Relaxed surfaces of BaCeGd11Cu3O24 (P1)

Miller indices refer to the conventional cell with roughly a = 7.1 Å, b = 7.3 Å, c = 11.2 Å, alpha = 90.8°, beta = 89.9°, gamma = 102.6°. A slab's termination, or an adsorbate's site, needn't be the most stable one. Unless it was free, the lattice is the bulk crystal's, which may come from another functional.

A (01-1) slab (2 Ba, 2 Ce, 6 Cu, 22 Gd and 48 O atoms, net moment 14 μB), relaxed in r2SCAN with the first 35 atoms held:
80
Lattice="7.0531 0 0 1.6317 13.1588 0 0 0 26.963" pbc="T T F"
O 5.417 7.969 11.41
O 5.185 1.445 11.471
Gd 1.368 6.369 11.56
Gd 0.346 0.108 11.655
Ce 3.618 9.386 11.79
Gd 2.757 2.882 11.918
Cu 6.144 3.015 11.902
Gd 4.861 5.904 12.199
Gd 5.619 12.515 12.156
O 7.027 4.626 12.297
Ba 7.248 9.301 12.539
O 7.747 11.729 12.503
O 2.327 0.775 12.647
O 3.106 7.248 12.819
O 4.711 3.643 12.888
O 5.133 10.488 12.998
O 7.487 7.013 13.965
O 2.645 9.852 14.046
O 2.123 3.226 14.126
O 6.879 0.606 14.194
Gd 7.488 4.674 14.649
O 5.295 5.96 14.624
O 5.983 12.776 14.57
Gd 8.208 11.59 14.771
Gd 2.034 0.995 14.905
Cu 5.33 1.2 14.996
Cu 6.052 7.622 14.998
Gd 2.465 7.739 14.96
Gd 4.004 4.038 15.189
Gd 4.717 10.572 15.179
O 6.907 9.306 15.319
O 6.159 2.798 15.433
O 2.37 5.57 15.576
O 3.147 12.037 15.713
O 4.553 8.326 15.864
O 2.047 10.763 8.077
O 2.773 0.589 8.198
O 1.386 4.232 8.219
O 3.694 6.998 8.236
O 6.007 3.205 8.623
Gd 2.077 8.557 8.66
Gd 1.176 2.098 8.792
Gd 3.516 4.861 8.897
O 6.981 9.656 8.875
Cu 6.9 4.859 8.978
Cu 7.667 11.396 9.001
Gd 3.893 11.714 8.954
Gd 4.751 1.261 9.146
Gd 5.578 7.854 9.182
O 7.699 6.538 9.317
O 8.578 13.116 9.278
O 4.012 9.454 9.544
O 3.165 2.706 9.722
O 6.147 12.155 9.819
O 5.453 5.531 9.895
O 1.858 8.466 10.822
O 0.597 2.363 11.034
O 2.986 5.096 11.077
O 3.536 11.688 11.114
O 3.856 1.845 15.904
O 7.157 4.869 16.975
O 1.345 1.311 17.102
O 1.895 7.846 17.146
O 7.666 11.782 17.069
O 4.027 4.18 17.546
O 5.183 10.908 17.5
Gd 6.79 2.642 17.605
Gd 7.415 9.466 17.679
Ce 2.122 5.473 17.823
Gd 2.915 12.167 17.903
Cu 6.176 12.486 17.931
Gd 3.21 2.062 18.138
Gd 3.862 8.654 18.17
O 5.365 1.006 18.257
O 2.343 10.176 18.632
O 6.007 8.15 18.704
O 1.532 3.539 18.828
O 4.725 13.095 18.859
Ba 5.714 5.772 19.061
O 3.436 6.636 19.075

A (100) slab (2 Ba, 2 Ce, 6 Cu, 22 Gd and 48 O atoms, net moment 12.6 μB), relaxed in r2SCAN with the first 36 atoms held:
80
Lattice="7.3305 0 0 -0.1709 11.1605 0 0 0 29.5855" pbc="T T F"
O 6.294 4.258 12.161
O 2.556 1.466 12.313
O 6.576 1.504 12.322
Gd 0.834 5.684 12.345
O 2.62 7.085 12.313
O 6.315 7.069 12.313
Ce 4.507 0.235 12.374
Gd 4.439 5.701 12.415
Gd 6.286 8.586 13.924
O 4.433 9.812 13.94
Gd 2.668 2.961 14.02
Gd 2.582 8.539 14.015
Gd 6.372 2.963 14.083
O 4.53 1.629 14.23
O 0.719 10.127 14.161
O 4.462 4.44 14.312
O 0.813 4.514 14.336
O 4.365 7.035 14.781
O 0.673 7.126 14.805
O 0.925 1.626 14.944
Cu 0.208 0.015 15.55
Cu 3.685 5.462 15.622
Cu 0.007 5.562 15.629
Ba 4.203 11.051 16.063
O 2.808 9.01 16.249
O 6.575 9.574 16.239
O 3.038 3.871 16.318
O 6.638 3.983 16.369
O 6.684 1.071 16.834
O 6.592 6.579 16.979
O 2.988 6.383 17.058
Gd 4.655 7.921 17.131
Gd 1.127 2.691 17.244
Gd 1.03 8.15 17.16
O 2.998 1.475 17.418
Gd 4.821 2.889 17.382
Ba 4.903 0.177 8.242
O 2.589 1.132 8.271
O 6.282 6.649 8.391
Cu 5.078 5.483 9.044
Cu 1.347 11.145 9.014
Cu 0.206 5.543 9.079
O 4.38 9.332 9.412
O 4.524 3.869 9.499
O 0.84 3.99 9.639
O 0.729 9.587 9.607
O 0.68 1.191 10.008
O 4.353 6.637 10.235
O 0.875 6.816 10.171
Gd 2.688 2.705 10.297
Gd 6.21 8.235 10.291
O 4.612 1.335 10.407
Gd 2.645 8.291 10.353
Gd 6.357 2.812 10.526
O 6.167 9.829 11.922
O 2.598 9.837 11.962
O 2.651 4.205 12.065
Gd 0.692 11.115 12.052
O 4.57 9.825 18.673
O 1.101 9.853 18.779
O 1.061 4.236 18.918
Gd 6.508 11.108 18.877
O 4.777 4.285 18.983
Gd 2.875 5.588 19.153
O 1.181 7.112 19.236
O 4.662 7.07 19.209
O 0.955 1.489 19.26
O 5.038 1.527 19.273
Ce 2.958 0.264 19.44
Gd 6.604 5.712 19.489
Gd 4.794 8.709 20.676
Gd 1.199 3.079 20.833
Gd 0.904 8.705 20.755
Gd 4.662 3.093 20.886
O 6.498 10.052 20.851
O 2.954 1.575 21.105
O 2.918 4.432 21.089
O 2.835 9.663 21.071
O 6.606 4.096 21.193
O 6.57 7.269 21.212

A (101) slab (2 Ba, 2 Ce, 6 Cu, 22 Gd and 48 O atoms, net moment 15.2 μB), relaxed in r2SCAN with the first 33 atoms held:
80
Lattice="7.3305 0 0 1.3785 13.1428 0 0 0 27.1596" pbc="T T F"
O 0.513 1.991 11.429
O 5.907 7.532 11.558
Gd 7.754 6.143 11.739
O 2.344 8.018 11.844
O 7.458 11.809 11.816
Gd 4.129 6.323 11.883
Cu 3.136 9.744 12.095
Gd 2.383 3.109 12.332
Gd 5.596 13.055 12.335
Gd 5.988 3.087 12.401
O 3.853 11.433 12.423
Gd 1.969 13.023 12.389
Ba 7.301 9.369 12.467
O 0.534 4.306 13.031
O 4.169 4.319 13.039
O 6.012 1.019 13.357
O 2.363 1.07 13.417
O 2.281 9.971 13.743
O 7.725 6.918 14.012
O 4.157 6.872 14.137
O 5.926 10.01 14.451
O 5.966 12.627 14.769
Gd 2.283 7.902 14.907
Gd 4.055 11.137 14.94
O 2.235 12.696 14.87
Cu 5.234 1.204 15.009
Cu 1.556 1.285 15.067
O 5.914 2.985 15.115
O 2.222 3.049 15.183
Gd 0.505 4.755 15.197
Gd 7.749 11.233 15.161
Gd 4.132 4.667 15.25
Ce 5.886 7.96 15.348
O 2.495 0.667 8.264
O 2.064 10.398 8.398
O 6.184 0.459 8.456
O 5.729 10.381 8.46
O 6.203 3.225 8.89
Gd 3.884 11.615 9.034
Gd 4.33 1.611 9.113
O 2.546 3.339 9.052
Gd 0.668 1.579 9.178
Cu 6.612 4.88 9.271
Cu 3.009 5.013 9.333
O 7.358 6.544 9.298
O 3.757 6.708 9.331
Ce 7.526 11.562 9.347
Gd 5.714 8.313 9.431
Gd 2.134 8.463 9.414
O 7.574 9.319 10.04
O 5.588 12.676 10.089
O 2.166 12.634 10.152
O 3.886 9.572 10.422
O 5.969 4.882 10.938
O 2.322 5.1 10.998
O 4.19 2.014 11.343
O 5.988 5.782 16.008
O 3.862 9.074 15.987
O 7.941 9.051 16.016
O 2.306 5.851 16.08
O 4.467 1.32 16.665
O 0.817 1.401 16.714
O 4.088 11.664 17.139
O 7.677 11.639 17.219
Gd 6.254 2.506 17.471
Gd 2.64 2.571 17.59
O 5.791 8.134 17.628
O 4.42 3.967 17.683
O 0.702 4.201 17.705
Cu 1.597 5.88 17.809
Gd 4.122 9.719 18.171
Gd 2.213 12.683 18.239
Gd 7.66 9.531 18.266
Gd 5.872 12.716 18.298
Ba 5.876 5.896 18.58
O 6.347 0.84 18.838
O 1.202 7.286 18.766
O 2.653 0.836 18.872
O 2.219 10.487 18.986
O 5.889 10.604 19.122

A (10-1) slab (2 Ba, 2 Ce, 6 Cu, 22 Gd and 48 O atoms, net moment 16 μB), relaxed in r2SCAN with the first 31 atoms held:
80
Lattice="7.3305 0 0 -1.7203 13.0794 0 0 0 27.3323" pbc="T T F"
Gd 0.505 9.938 12.016
Cu 1.586 12.996 12.037
Gd 4.226 3.083 12.07
Gd 0.59 3.325 12.084
Gd 4.132 9.947 12.119
Gd 2.383 6.639 12.2
Gd 5.988 6.691 12.251
Ba 0.142 0.081 12.539
O 2.452 1.491 12.574
O 0.513 5.33 12.794
O 4.171 5.263 12.751
O 6.097 2.14 12.857
O 2.222 9.16 13.534
O 0.794 11.996 13.466
O 5.914 9.07 13.561
O 4.357 11.522 13.771
O 4.105 3.036 14.392
O 0.795 3.072 14.38
O 6.012 6.617 14.528
O 2.363 6.692 14.509
Gd 2.454 1.601 14.946
Gd 2.579 11.27 14.998
Ce 6.057 2.021 15.092
Gd 0.591 5.24 15.11
Gd 4.217 5.206 15.057
Cu 5.234 8.175 15.104
Cu 1.556 8.263 15.057
Gd -1.126 11.06 15.094
O 0.565 0.36 15.423
O 4.328 0.451 15.519
O 0.811 9.838 15.67
O 6.099 9.006 8.243
O 0.148 3.185 8.39
O 3.863 3.104 8.702
O 0.309 12.628 8.655
O 4.349 12.647 8.674
Ce -1.333 11.123 9.01
Gd 2.021 1.833 9.198
Gd 5.877 1.869 9.241
Cu -0.598 4.664 9.235
Cu 3.066 4.709 9.218
O 2.502 6.557 9.153
Gd 4.39 7.845 9.186
Gd 0.534 7.863 9.174
Gd 2.36 11.719 9.359
O 6.166 6.434 9.595
O 3.903 9.989 9.623
O 0.805 10.015 9.714
O 0.339 1.477 10.496
O 3.986 0.838 10.559
O 6.014 3.781 10.75
O 2.361 3.893 10.778
O -1.356 10.917 11.235
O 0.544 7.801 11.391
O 4.196 7.799 11.403
O 2.367 11.42 11.551
O 4.578 9.712 15.868
O 6.078 4.232 16.059
O 2.485 4.69 16.511
O 4.555 7.187 16.498
O 0.915 7.376 16.537
O 2.672 11.217 17.177
O 6.021 1.632 17.293
O -0.906 11.301 17.275
O 2.485 2.025 17.361
Cu 1.728 3.674 17.808
Gd 6.337 6.861 17.846
Gd 4.345 0.172 17.856
Gd 0.518 0.358 17.902
Gd 2.781 6.665 17.976
Gd 0.888 9.939 17.966
Gd 4.495 10.171 18.17
O 0.806 5.187 18.404
O -0.987 8.823 18.631
O 2.718 8.768 18.64
Ba 5.918 3.637 18.771
O 4.661 5.802 18.796
O 0.634 12.264 18.782
O 4.404 12.408 18.87
O 1.05 2.503 18.986
